Relaxed point defects in AgAu2O15Sc6Ga3 (Cm)

Each is one defect in a periodic cell, named by the atoms that it adds and removes. Nearby atoms may have rearranged, and its site needn't be the most stable one. Unless it was free, the lattice is the bulk crystal's, which may come from another functional.

Sc in place of one O atom (Ag3Au6Ga9O44Sc19, charge +1), loosely relaxed in r2SCAN:
81
Lattice="8.4762 -4.8945 -0.0141 8.4762 4.8945 -0.0141 -0.0198 0 11.9671" pbc="T T T"
Au 12.61 -1.678 0.082
Ag 9.007 0.938 0.231
O 9.504 -3.227 2.046
O 6.582 -1.703 1.976
O 6.641 1.634 2.021
O 12.293 1.62 1.999
O 9.409 3.254 1.981
O 12.253 -1.684 2.086
O 3.724 0.046 2.07
O 15.026 0.054 2.06
O 9.409 0.019 2.199
Sc 8.499 -4.849 2.863
Sc 8.506 -1.668 2.925
Sc 2.834 -1.621 2.93
Sc 5.632 -0.016 2.901
Sc 11.298 0.005 2.979
Sc 5.686 3.266 3.002
Sc 2.792 1.596 3.2
Sc 14.137 1.615 3.181
Sc 8.492 1.591 3.272
O 4.674 -1.566 4.042
O 7.431 -0.102 4.05
O 4.833 1.599 4.04
O 7.526 3.337 4.03
O 7.635 -3.274 4.055
O 10.331 -1.566 4.078
O 1.808 -0.117 4.056
O 13.132 -0.076 4.051
O 10.483 1.659 4.06
O 2.831 1.578 5.726
O 8.476 1.597 5.692
O 14.128 1.608 5.73
Ga 4.705 1.607 5.945
Ga 7.527 3.211 5.947
Ga 7.525 -3.304 5.958
Ga 4.702 -1.664 5.973
Ga 10.361 -1.681 5.956
Ga 1.869 -0.028 5.972
Ga 7.496 -0.002 5.954
Ga 13.191 -0.022 5.962
Ga 10.347 1.632 5.983
O 5.652 3.236 6.107
O 8.446 -1.643 6.205
O 5.618 -0.024 6.235
O 11.289 -0.016 6.216
O 11.299 3.257 6.181
O 8.455 4.838 6.217
O 7.431 -3.323 7.931
O 10.405 -1.858 7.882
O 4.766 -1.806 7.929
O 13.264 0.038 7.908
O 7.566 0.128 7.913
O 10.193 1.64 7.93
O 4.585 1.659 7.923
O 7.542 3.047 7.928
O 1.882 0.097 7.951
Sc 8.392 -1.607 8.555
Sc 11.293 0.004 8.55
Sc 8.392 4.745 8.646
Sc 5.617 -0.042 8.747
Sc 5.666 3.235 8.819
Sc 11.301 3.237 8.802
Sc 2.886 1.544 9.022
Sc 14.121 1.593 9.133
Sc 8.474 1.551 9.293
O 9.532 -0.262 9.695
O 3.824 -0.11 9.832
O 15.1 -0.127 9.844
O 6.66 -1.575 9.867
O 12.122 1.549 9.873
O 6.416 1.599 9.924
O 9.441 3.366 9.878
O 12.029 -1.531 10.019
Au 9.247 -3.599 11.123
Sc 10.183 -1.149 11.273
Au 6.677 -1.64 11.903
Ag 3.738 -0.012 11.932
Ag 15.071 0.057 11.932
Au 12.134 1.557 11.92
Au 9.459 3.518 11.916
Au 6.424 1.598 11.953

Sc in place of one O atom (Ag3Au6Ga9O44Sc19, charge +3), loosely relaxed in r2SCAN:
81
Lattice="8.4762 -4.8945 -0.0141 8.4762 4.8945 -0.0141 -0.0198 0 11.9671" pbc="T T T"
Au 9.534 -3.296 0.037
Au 6.46 -1.509 0.009
Ag 3.825 0.004 0.036
Ag 9.482 0.231 0.021
Au 12.296 -1.576 0.053
O 15.097 0.012 1.922
O 12.217 1.617 1.947
O 9.443 3.248 1.919
O 9.548 -3.212 1.996
O 6.546 -1.4 1.995
O 12.299 -1.473 2.09
O 3.885 0.075 2.142
O 9.513 0.184 2.06
O 6.625 1.64 2.063
Sc 5.677 -3.147 2.621
Sc 8.52 -1.496 2.72
Sc 0.075 0.029 2.72
Sc 2.882 -1.573 2.894
Sc 5.73 3.302 2.94
Sc 11.384 -3.201 3.028
Sc 11.283 0.114 3.101
Sc 8.494 1.694 3.065
Sc 5.678 0.058 3.308
O 7.591 -3.128 3.694
O 10.301 -1.569 3.808
O 1.869 -0.024 3.903
O 4.739 -1.758 4.024
O 7.684 -0.041 4.044
O 10.364 1.817 4.025
O 4.721 1.792 4.103
O 7.565 3.4 4.058
O 13.689 0.163 4.162
Ga 15.342 0.867 5.023
Ga 10.06 -1.334 5.621
O 11.337 0.049 5.592
Ga 1.897 -0.052 5.748
O 11.084 -3.162 5.843
O 5.703 0.023 5.782
O 8.373 -4.754 5.932
Ga 10.362 1.673 5.942
Ga 4.785 -1.642 5.954
Ga 7.675 -0.152 6.01
Ga 4.608 1.64 6.018
Ga 7.54 3.236 6.024
O 2.845 -1.58 6.138
Ga 13.106 -0.044 6.087
O 8.456 1.615 6.076
O 5.644 3.249 6.212
O 14.186 1.581 6.272
Sc 9.122 -3.137 7.147
O 4.723 -1.582 7.88
O 12.967 -0.047 7.947
O 1.691 0.158 7.889
O 10.398 1.512 7.85
O 4.567 1.551 7.922
O 7.511 -0.176 7.954
O 7.584 3.329 7.954
O 10.172 -1.733 8.131
O 7.597 -3.197 8.258
Sc 8.454 1.582 8.743
Sc 11.277 3.264 8.731
Sc 14.064 1.61 8.766
Sc 5.612 3.232 8.785
Sc 5.582 -0.016 8.965
Sc 11.228 -0.022 9.075
Sc 2.851 1.608 9.198
Sc 8.361 4.784 9.295
Sc 8.37 -1.573 9.466
O 14.889 -0.053 9.82
O 3.693 -0.1 9.899
O 6.576 1.633 9.881
O 12.209 1.687 9.857
O 9.469 3.154 9.854
O 6.387 -1.655 9.994
O 12.278 -1.652 9.99
O 9.35 0.124 9.954
O 9.423 -3.341 10.053
Ag 14.891 -0.083 11.858
Au 12.209 1.664 11.875
Au 9.445 3.222 11.867
Au 6.578 1.636 11.954

Sc in place of one O atom (Ag3Au6Ga9O44Sc19, charge +5), loosely relaxed in r2SCAN:
81
Lattice="8.4762 -4.8945 -0.0141 8.4762 4.8945 -0.0141 -0.0198 0 11.9671" pbc="T T T"
Au 6.58 -1.629 -0.01
Ag 3.787 -0.232 0.032
Au 9.408 3.294 0.002
Au 12.445 -1.983 0.354
O 15.259 0.224 1.936
O 9.05 -3.277 1.969
O 6.61 -1.631 1.996
O 9.213 0.061 2.007
O 6.746 1.525 1.972
O 12.209 1.852 1.955
O 3.748 -0.196 2.085
O 9.388 3.322 2.113
Sc 2.489 1.367 2.382
O 4.246 2.397 2.423
Sc 6.016 3.391 2.393
Sc 11.138 0.225 2.501
Sc 5.678 -0.092 2.836
Sc 14.095 1.639 2.946
Sc 8.458 -1.591 3.146
Sc 8.47 1.633 3.143
Sc 8.419 -4.854 3.255
Sc 2.82 -1.609 3.274
O 10.516 -1.653 3.497
O 13.097 -0.14 3.493
O 4.813 -1.646 4.046
O 7.424 0.006 4.04
O 1.914 0.206 3.991
O 10.41 1.483 3.97
O 7.336 3.261 3.98
O 7.413 -3.203 4.084
Sc 12.263 -1.693 4.291
O 8.613 -1.603 5.75
O 11.259 3.278 5.719
O 11.432 -3.088 5.822
O 13.891 -1.686 5.801
O 11.404 -0.213 5.797
O 5.526 0.179 5.84
O 8.471 4.868 5.846
Ga 7.487 0.02 5.945
Ga 10.405 1.561 5.919
O 8.49 1.656 5.912
Ga 7.446 3.251 5.932
Ga 7.521 -3.248 5.967
Ga 4.698 -1.596 5.952
Ga 1.906 0.072 5.952
O 14.046 1.542 6.053
Ga 10.319 -1.636 6.417
Ga 13.173 -0.017 6.409
Ga 4.697 1.617 6.56
O 10.469 1.537 7.839
O 7.584 -3.176 7.855
O 4.709 -1.55 7.868
O 7.466 -0.061 7.854
O 1.952 0.116 7.868
O 7.369 3.272 7.853
O 10.436 -1.647 8.21
O 13.106 -0.125 8.205
O 4.662 1.727 8.324
Sc 8.487 1.634 8.745
Sc 8.471 4.886 8.804
Sc 5.661 -3.237 8.871
Sc 2.81 -1.61 8.882
Sc 8.443 -1.608 9.04
Sc 5.643 -0.03 9.089
Sc 11.273 0.035 9.289
Sc 2.797 1.601 9.336
Sc 5.7 3.293 9.333
O 15.153 0.104 9.84
O 9.395 3.26 9.847
O 6.562 -1.673 9.946
O 9.321 0.079 9.882
O 6.726 1.587 9.936
O 12.278 1.729 9.918
O 9.317 -3.314 9.956
O 3.745 -0.099 9.961
O 12.226 -1.615 10.347
Au 9.215 -3.27 11.95
Ag 9.193 0.061 11.931
Ag 15.196 0.193 11.873
Au 6.71 1.573 11.934
Au 12.227 1.748 11.924

Sc in place of one O atom (Ag3Au6Ga9O44Sc19, charge -1), loosely relaxed in r2SCAN:
81
Lattice="8.4762 -4.8945 -0.0141 8.4762 4.8945 -0.0141 -0.0198 0 11.9671" pbc="T T T"
Au 9.173 -3.342 -0.006
Au 6.552 -1.498 0.046
Ag 9.914 -0.375 0.008
Au 12.216 1.611 -0.002
Au 9.483 3.292 -0.009
Ag 3.839 -0.28 0.676
Sc 5.595 2.937 0.911
O 9.2 -3.291 2.037
O 14.95 -0.275 1.97
O 12.12 1.543 2.034
O 9.42 3.286 2.045
O 6.616 -1.581 2.096
O 9.494 -0.185 2.161
O 12.533 -1.509 2.283
O 6.273 1.785 2.34
Sc 11.259 -3.188 2.684
Sc 8.404 1.545 2.692
Sc 14.085 1.595 2.812
Sc 8.441 4.844 3.107
Sc 8.455 -1.653 3.217
Sc 5.648 -0.021 3.229
Sc 11.273 -0.047 3.187
Sc 11.205 3.177 3.205
Sc 14.052 -1.667 3.664
O 1.923 0.073 3.94
O 7.352 -3.353 4.004
O 10.42 -1.816 4.02
O 4.7 -1.736 3.982
O 7.548 0.096 4.023
O 10.186 1.588 4.025
O 13.225 0.199 4.139
O 4.427 1.493 4.098
O 7.628 3.159 4.086
O 8.43 -1.663 5.676
O 11.257 3.242 5.702
O 8.462 -4.888 5.801
O 5.631 -0.058 5.775
O 11.236 -0.044 5.806
O 5.59 3.219 5.828
Ga 1.849 -0.019 5.944
Ga 7.495 -3.284 5.959
Ga 4.66 -1.654 5.972
Ga 10.308 -1.682 5.967
Ga 7.503 -0.037 5.988
Ga 13.126 0.034 6.018
Ga 4.621 1.536 6.001
Ga 10.307 1.603 5.975
Ga 7.549 3.241 5.992
O 5.634 -3.238 6.232
O 2.749 1.591 6.248
O 8.434 1.582 6.244
O 7.598 -3.254 7.892
O 4.601 -1.567 7.898
O 10.2 -1.59 7.87
O 7.435 -0.159 7.896
O 1.774 -0.137 7.888
O 13.097 -0.034 7.874
O 4.75 1.559 7.865
O 10.448 1.646 7.881
O 7.473 3.36 7.867
Sc 14.096 1.634 8.717
Sc 2.804 1.583 8.758
Sc 8.418 1.587 8.755
Sc 5.6 3.233 8.929
Sc 8.435 -1.629 9.03
Sc 11.244 -0.036 8.962
Sc 8.422 4.872 8.98
Sc 2.797 -1.608 9.051
Sc 5.571 0.009 9.068
O 12.187 -1.693 9.702
O 6.589 1.654 9.748
O 9.374 0.03 9.84
O 14.971 0.024 9.828
O 9.379 -3.308 9.921
O 3.687 0.033 9.879
O 12.27 1.602 9.935
O 9.355 3.216 9.911
O 6.502 -1.689 9.96
Au 11.746 -2.586 11.848
Ag 14.983 0.572 11.883
Au 7.564 1.226 11.939

Sc in place of one O atom (Ag3Au6Ga9O44Sc19, charge +2, atomic moments summing to 0.7 μB), loosely relaxed in r2SCAN:
81
Lattice="8.4762 -4.8945 -0.0141 8.4762 4.8945 -0.0141 -0.0198 0 11.9671" pbc="T T T"
Au 12.65 -1.669 0.096
Ag 9.042 0.985 0.236
O 9.509 -3.241 2.02
O 6.583 -1.711 1.972
O 6.651 1.622 2.01
O 12.295 1.607 1.989
O 9.418 3.247 1.964
O 12.272 -1.697 2.085
O 3.729 0.035 2.056
O 9.44 -0.027 2.091
O 15.032 0.041 2.05
Sc 8.502 -4.858 2.856
Sc 8.51 -1.682 2.912
Sc 2.841 -1.629 2.931
Sc 5.636 -0.025 2.902
Sc 11.31 -0.012 2.974
Sc 5.692 3.258 3.015
Sc 2.798 1.59 3.188
Sc 14.143 1.607 3.171
Sc 8.489 1.583 3.253
O 7.639 -3.281 4.044
O 4.676 -1.575 4.035
O 1.816 -0.117 4.049
O 7.458 -0.105 4.027
O 4.832 1.586 4.039
O 10.471 1.633 4.039
O 7.543 3.324 4.016
O 10.329 -1.562 4.069
O 13.133 -0.076 4.05
O 8.474 1.595 5.696
O 14.129 1.607 5.747
O 2.826 1.589 5.75
Ga 7.497 -0.008 5.938
Ga 4.705 1.61 5.947
Ga 7.525 3.214 5.935
Ga 7.525 -3.297 5.955
Ga 4.703 -1.665 5.972
Ga 10.35 -1.679 5.965
Ga 1.868 -0.024 5.969
Ga 13.191 -0.018 5.971
Ga 10.345 1.631 5.972
O 5.65 3.24 6.096
O 8.446 -1.641 6.202
O 5.622 -0.023 6.225
O 11.285 -0.018 6.227
O 11.294 3.254 6.175
O 8.451 4.843 6.215
O 7.433 -3.307 7.944
O 4.755 -1.796 7.935
O 10.38 -1.826 7.924
O 13.24 0.029 7.927
O 7.567 0.13 7.913
O 10.187 1.63 7.931
O 4.584 1.666 7.938
O 7.531 3.06 7.922
O 1.881 0.098 7.959
Sc 8.378 -1.596 8.58
Sc 11.278 0.003 8.595
Sc 8.388 4.761 8.642
Sc 5.609 -0.04 8.752
Sc 5.661 3.241 8.83
Sc 11.297 3.242 8.801
Sc 2.879 1.542 9.02
Sc 14.114 1.593 9.125
Sc 8.454 1.586 9.202
O 9.481 -0.214 9.814
O 3.814 -0.105 9.846
O 15.097 -0.12 9.849
O 6.641 -1.572 9.874
O 6.438 1.598 9.931
O 12.118 1.557 9.886
O 9.426 3.358 9.876
O 11.999 -1.549 10.062
Au 9.237 -3.553 11.117
Sc 10.215 -1.157 11.329
Au 6.648 -1.647 11.907
Ag 3.743 -0.022 11.934
Ag 15.091 0.049 11.932
Au 12.159 1.553 11.921
Au 9.462 3.529 11.903
Au 6.42 1.599 11.954

Sc in place of one O atom (Ag3Au6Ga9O44Sc19, charge +4, atomic moments summing to 0.7 μB), loosely relaxed in r2SCAN:
81
Lattice="8.4762 -4.8945 -0.0141 8.4762 4.8945 -0.0141 -0.0198 0 11.9671" pbc="T T T"
Au 9.292 -3.281 -0.006
Au 6.573 -1.622 0.029
Ag 3.82 -0.191 0.005
Au 12.264 -1.562 0.34
O 9.214 0.033 1.946
O 6.678 1.506 1.901
O 12.205 1.846 1.948
O 9.179 -3.314 1.981
O 6.592 -1.588 2.034
O 3.773 -0.213 2.04
O 15.222 0.097 1.959
O 9.418 3.298 2.042
Sc 2.685 1.43 2.448
Sc 11.153 0.184 2.455
Sc 5.835 3.274 2.455
Sc 14.113 1.629 2.88
Sc 8.454 1.639 2.984
Sc 8.467 -1.607 3.09
Sc 5.609 0.009 3.054
Sc 2.815 -1.615 3.243
Sc 16.91 0.006 3.165
O 10.573 -1.637 3.437
O 4.568 1.846 3.435
O 13.049 -0.183 3.455
O 7.421 -3.223 4.041
O 4.789 -1.703 4.047
O 7.505 0.045 4.033
O 1.929 0.182 3.975
O 10.348 1.489 3.956
O 7.379 3.21 3.966
Sc 12.215 -1.633 4.456
O 8.608 -1.615 5.705
O 11.253 3.28 5.716
O 5.544 0.136 5.772
O 8.468 4.876 5.815
Ga 7.528 -3.251 5.938
O 11.383 -3.076 5.895
Ga 4.686 -1.618 5.95
O 13.903 -1.636 5.862
O 11.372 -0.173 5.871
Ga 7.502 0.011 5.929
Ga 1.896 0.076 5.93
Ga 10.378 1.58 5.893
Ga 7.444 3.263 5.898
O 14.066 1.554 6.053
O 8.474 1.656 6.105
Ga 10.272 -1.624 6.447
Ga 13.174 0.022 6.431
Ga 4.713 1.589 6.466
O 7.593 -3.161 7.847
O 7.444 -0.104 7.839
O 10.493 1.567 7.829
O 7.365 3.332 7.836
O 4.708 -1.544 7.859
O 1.93 0.102 7.852
O 10.38 -1.619 8.218
O 13.111 -0.06 8.21
O 4.686 1.695 8.236
Sc 8.476 1.647 8.625
Sc 8.467 -4.887 8.812
Sc 5.669 -3.217 8.885
Sc 2.802 -1.598 8.87
Sc 8.428 -1.599 9.079
Sc 5.64 -0.017 9.075
Sc 14.157 -1.59 9.266
Sc 11.266 0.053 9.267
Sc 2.813 1.63 9.278
O 9.297 0.125 9.84
O 15.146 0.114 9.849
O 9.385 3.256 9.82
O 3.744 -0.073 9.937
O 6.727 1.608 9.879
O 12.275 1.751 9.921
O 9.334 -3.306 9.962
O 6.548 -1.659 9.978
O 12.225 -1.615 10.149
Ag 9.186 0.069 11.879
Ag 15.199 0.128 11.89
Au 6.666 1.595 11.879
Au 12.226 1.742 11.922
Au 9.398 3.28 11.918

Sc in place of one Ag atom (Ag2Au6Ga9O45Sc19, charge +2), loosely relaxed in r2SCAN:
81
Lattice="8.4762 -4.8945 -0.0141 8.4762 4.8945 -0.0141 -0.0198 0 11.9671" pbc="T T T"
Au 9.505 -3.332 -0.009
Au 12.234 -1.589 -0.01
Ag 9.415 0.014 -0.014
Au 12.25 1.608 -0.02
Au 9.414 3.26 -0.012
O 3.773 0.031 1.892
O 9.398 -3.322 2.005
O 6.536 -1.582 2.006
O 12.189 -1.603 2.005
O 15.105 -0.008 2.046
O 6.528 1.568 2
O 12.195 1.572 1.998
O 9.36 3.303 2.006
O 9.452 -0.003 2.059
Sc 8.46 -1.623 2.934
Sc 14.116 1.612 2.935
Sc 11.277 3.258 2.915
Sc 11.265 -3.26 3.044
Sc 14.119 -1.614 2.95
Sc 8.468 1.613 2.954
Sc 5.642 -0.014 3.209
Sc 11.26 0.008 3.184
Sc 16.911 -0.009 3.173
O 7.486 -3.187 4.016
O 4.639 -1.691 4.002
O 10.302 -1.709 4.026
O 1.958 -0.021 4.027
O 7.575 -0.008 4.014
O 13.235 -0.006 4.012
O 4.659 1.684 4.023
O 10.317 1.722 4.009
O 7.477 3.173 4.022
O 5.64 -0.008 5.782
O 11.282 0.001 5.762
O 8.469 4.89 5.767
Ga 7.528 -3.26 5.973
Ga 4.694 -1.637 5.97
Ga 10.343 -1.629 5.976
Ga 1.875 -0.012 5.987
Ga 7.527 -0.004 5.971
Ga 13.171 0 5.964
Ga 4.705 1.63 5.979
Ga 10.352 1.635 5.969
Ga 7.528 3.253 5.977
O 5.642 -3.261 6.091
O 2.82 -1.635 6.098
O 8.467 -1.628 6.077
O 2.815 1.627 6.094
O 8.473 1.62 6.07
O 5.642 3.261 6.096
O 7.585 -3.327 7.931
O 4.726 -1.57 7.944
O 10.393 -1.579 7.924
O 7.442 -0.009 7.929
O 13.08 -0.012 7.916
O 4.737 1.552 7.934
O 10.4 1.579 7.931
O 7.577 3.302 7.93
O 1.811 -0.018 7.95
Sc 2.811 1.629 8.766
Sc 14.13 1.603 8.822
Sc 5.657 3.274 8.828
Sc 8.473 -1.628 8.864
Sc 8.482 1.608 8.852
Sc 11.297 3.247 8.851
Sc 5.651 -0.021 9.007
Sc 11.28 -0.001 9.051
Sc 8.454 4.878 9.054
O 9.477 -3.244 9.94
O 6.607 -1.683 9.933
O 12.257 -1.697 9.94
O 9.36 -0.01 9.884
O 15.009 -0.014 9.867
O 6.595 1.653 9.941
O 12.267 1.663 9.931
O 9.444 3.206 9.938
O 3.731 0.023 10.066
Ag 15.062 0.01 11.939
Au 6.556 -1.615 11.953
Sc 3.817 0.531 11.959
Au 6.525 1.584 11.952

Sc in place of one Ag atom (Ag2Au6Ga9O45Sc19, charge +1, atomic moments summing to 0.6 μB), relaxed in r2SCAN:
81
Lattice="8.4762 -4.8945 -0.0141 8.4762 4.8945 -0.0141 -0.0198 0 11.9671" pbc="T T T"
Au 9.465 -3.305 -0.01
Au 12.244 -1.648 -0.016
Ag 9.409 0.002 -0.015
Au 12.248 1.645 -0.018
Au 9.435 3.283 -0.01
O 9.371 -3.32 2.027
O 6.533 -1.58 2.019
O 12.193 -1.599 2.004
O 3.79 0.006 1.967
O 6.535 1.577 2.015
O 12.193 1.582 2.003
O 9.367 3.311 2.017
O 9.458 0 2.064
O 15.108 -0.005 2.061
Sc 8.456 -1.626 2.924
Sc 14.117 -1.619 2.938
Sc 8.463 1.617 2.945
Sc 14.118 1.616 2.932
Sc 11.28 3.264 2.941
Sc 11.268 -3.269 2.993
Sc 5.632 -0.009 3.213
Sc 11.262 0.002 3.184
Sc 16.911 -0.001 3.18
O 7.477 -3.176 4.027
O 4.646 -1.703 4.022
O 10.307 -1.714 4.021
O 1.955 -0.009 4.035
O 7.582 -0.004 4.02
O 13.235 -0.003 4.014
O 4.651 1.695 4.03
O 10.312 1.717 4.016
O 7.478 3.171 4.028
O 5.639 -0.004 5.773
O 11.281 0.001 5.757
O 8.465 4.893 5.755
Ga 7.527 -3.257 5.974
Ga 4.698 -1.636 5.979
Ga 10.346 -1.631 5.971
Ga 1.872 -0.007 5.985
Ga 7.526 -0.002 5.973
Ga 13.169 0 5.963
Ga 4.703 1.633 5.981
Ga 10.352 1.635 5.971
Ga 7.528 3.255 5.975
O 2.819 -1.631 6.096
O 8.47 -1.625 6.081
O 14.118 -1.63 6.085
O 2.816 1.628 6.104
O 8.474 1.622 6.081
O 14.117 1.631 6.086
O 7.582 -3.325 7.92
O 4.734 -1.564 7.938
O 10.398 -1.571 7.92
O 1.794 -0.012 7.938
O 7.436 -0.004 7.927
O 13.073 -0.007 7.914
O 4.74 1.554 7.932
O 10.403 1.575 7.925
O 7.581 3.317 7.921
Sc 2.819 -1.635 8.848
Sc 2.81 1.626 8.79
Sc 8.48 1.616 8.843
Sc 14.131 1.61 8.82
Sc 5.657 3.273 8.833
Sc 8.475 -1.628 8.861
Sc 5.651 -0.013 9.043
Sc 11.28 -0.001 9.058
Sc 8.453 4.89 9.064
O 9.452 -3.226 9.92
O 6.615 -1.692 9.919
O 12.261 -1.698 9.931
O 9.359 -0.001 9.877
O 15.004 -0.007 9.854
O 6.614 1.678 9.925
O 12.266 1.676 9.929
O 9.445 3.212 9.933
O 3.706 0.007 9.984
Ag 15.088 0.022 11.939
Au 6.541 -1.603 11.951
Sc 3.845 0.275 11.953
Au 6.551 1.593 11.952

Sc in place of one Au atom (Ag3Au5Ga9O45Sc19, charge +2), loosely relaxed in r2SCAN:
81
Lattice="8.4762 -4.8945 -0.0141 8.4762 4.8945 -0.0141 -0.0198 0 11.9671" pbc="T T T"
Au 6.706 -1.69 -0.01
Au 12.156 -1.68 -0.02
Ag 9.406 0.267 -0.01
Au 6.557 1.624 -0.001
Au 12.27 1.625 -0.018
Au 9.418 3.294 -0.012
O 9.406 -3.223 1.816
O 6.587 -1.611 1.999
O 12.188 -1.604 1.985
O 9.448 -0.023 2.036
O 15.104 -0.017 2.039
O 6.545 1.576 2.02
O 12.202 1.575 2.002
O 9.375 3.303 2.003
O 3.81 -0.01 2.063
Sc 14.117 1.604 2.935
Sc 2.822 -1.629 2.959
Sc 8.462 -1.617 3.036
Sc 2.825 1.603 2.97
Sc 8.464 1.616 2.956
Sc 5.643 3.261 2.966
Sc 5.613 -0.007 3.183
Sc 11.276 -0.001 3.187
Sc 8.431 4.862 3.154
O 7.51 -3.211 4.012
O 4.672 -1.723 4.022
O 10.315 -1.73 4.022
O 1.915 0.011 4.008
O 7.589 -0.006 4.028
O 13.235 -0.012 4.007
O 4.651 1.699 4.026
O 10.312 1.697 4.014
O 7.494 3.191 4.019
O 5.634 -0.005 5.773
O 11.285 -0.006 5.767
O 8.463 4.883 5.784
Ga 7.528 -3.277 5.973
Ga 4.703 -1.643 5.981
Ga 10.358 -1.644 5.974
Ga 1.866 -0.005 5.977
Ga 7.517 0.005 5.976
Ga 13.173 -0.007 5.963
Ga 4.703 1.63 5.981
Ga 10.349 1.632 5.974
Ga 7.528 3.255 5.986
O 2.817 -1.627 6.089
O 8.466 -1.633 6.098
O 2.819 1.615 6.106
O 8.468 1.626 6.074
O 14.126 1.617 6.074
O 5.648 3.26 6.083
O 7.579 -3.346 7.934
O 4.752 -1.592 7.937
O 10.393 -1.597 7.927
O 1.77 -0.006 7.95
O 7.431 0.001 7.926
O 13.08 -0.023 7.92
O 4.741 1.562 7.936
O 10.382 1.556 7.931
O 7.572 3.306 7.944
Sc 8.455 -1.623 8.735
Sc 2.833 1.589 8.818
Sc 14.117 1.594 8.832
Sc 2.824 -1.634 8.851
Sc 8.469 1.613 8.862
Sc 5.652 3.259 8.851
Sc 11.278 -0.011 9.036
Sc 5.621 -0.013 9.063
Sc 8.451 4.877 9.072
O 6.651 -1.698 9.945
O 12.23 -1.708 9.944
O 9.349 -0.059 9.915
O 3.704 -0.013 9.891
O 15.002 -0.019 9.877
O 6.603 1.66 9.946
O 12.263 1.657 9.928
O 9.438 3.203 9.944
O 9.421 -3.215 10.086
Sc 9.438 -2.567 11.932
Ag 14.995 -0.05 11.94
Ag 3.791 -0.049 11.958

Sc in place of one Au atom (Ag3Au5Ga9O45Sc19, charge +1, atomic moments summing to 0.7 μB), relaxed in r2SCAN:
81
Lattice="8.4762 -4.8945 -0.0141 8.4762 4.8945 -0.0141 -0.0198 0 11.9671" pbc="T T T"
Sc 9.483 -3.251 -0.016
Au 6.701 -1.683 -0.008
Au 12.136 -1.695 -0.017
Ag 3.778 0.036 -0.004
Ag 9.403 -0.008 -0.015
Au 6.586 1.629 -0.003
Au 12.25 1.631 -0.019
O 9.387 -3.294 1.972
O 6.564 -1.588 2.023
O 12.183 -1.59 2.01
O 15.119 0.002 2.049
O 6.549 1.584 2.019
O 12.199 1.582 2.005
O 9.371 3.34 2.002
O 3.818 0.002 2.084
O 9.46 -0.004 2.051
Sc 2.828 -1.618 2.949
Sc 14.117 -1.618 2.929
Sc 8.467 1.623 2.943
Sc 14.117 1.623 2.931
Sc 8.465 -1.615 2.981
Sc 2.829 1.618 2.997
Sc 5.624 -0.005 3.194
Sc 11.274 0.005 3.19
Sc 16.918 0.004 3.196
O 7.487 -3.18 4.03
O 4.663 -1.716 4.032
O 10.309 -1.712 4.034
O 1.941 -0.002 4.037
O 7.602 0.003 4.028
O 13.246 -0.003 4.01
O 4.666 1.716 4.036
O 10.307 1.721 4.013
O 7.487 3.185 4.019
O 5.638 -0.002 5.764
O 11.286 0.006 5.755
O 8.459 4.891 5.764
Ga 7.521 -3.261 5.969
Ga 4.702 -1.637 5.982
Ga 10.354 -1.632 5.976
Ga 1.872 -0.005 5.978
Ga 7.521 0.005 5.977
Ga 13.172 -0.001 5.963
Ga 4.707 1.635 5.985
Ga 10.349 1.638 5.973
Ga 7.523 3.255 5.971
O 2.82 -1.631 6.103
O 8.467 -1.625 6.104
O 14.121 -1.626 6.079
O 2.822 1.626 6.107
O 8.469 1.628 6.077
O 14.117 1.624 6.078
O 7.562 -3.328 7.912
O 4.751 -1.573 7.932
O 10.395 -1.572 7.919
O 1.775 -0.007 7.921
O 7.429 0.007 7.927
O 13.073 -0.009 7.918
O 4.751 1.565 7.931
O 10.382 1.568 7.931
O 7.564 3.306 7.924
Sc 2.825 -1.621 8.846
Sc 8.462 -1.624 8.79
Sc 14.117 -1.625 8.837
Sc 2.827 1.605 8.804
Sc 14.116 1.612 8.829
Sc 8.465 1.614 8.858
Sc 16.915 -0.009 8.99
Sc 5.624 -0.01 9.079
Sc 11.276 -0.003 9.058
O 6.63 -1.691 9.925
O 12.237 -1.698 9.925
O 3.697 -0.002 9.879
O 9.346 -0.019 9.889
O 15.006 -0.007 9.862
O 6.606 1.676 9.944
O 12.259 1.676 9.924
O 9.432 3.241 9.935
O 9.424 -3.238 9.96
Ag 15.063 0.041 11.937
Au 9.4 3.388 11.948
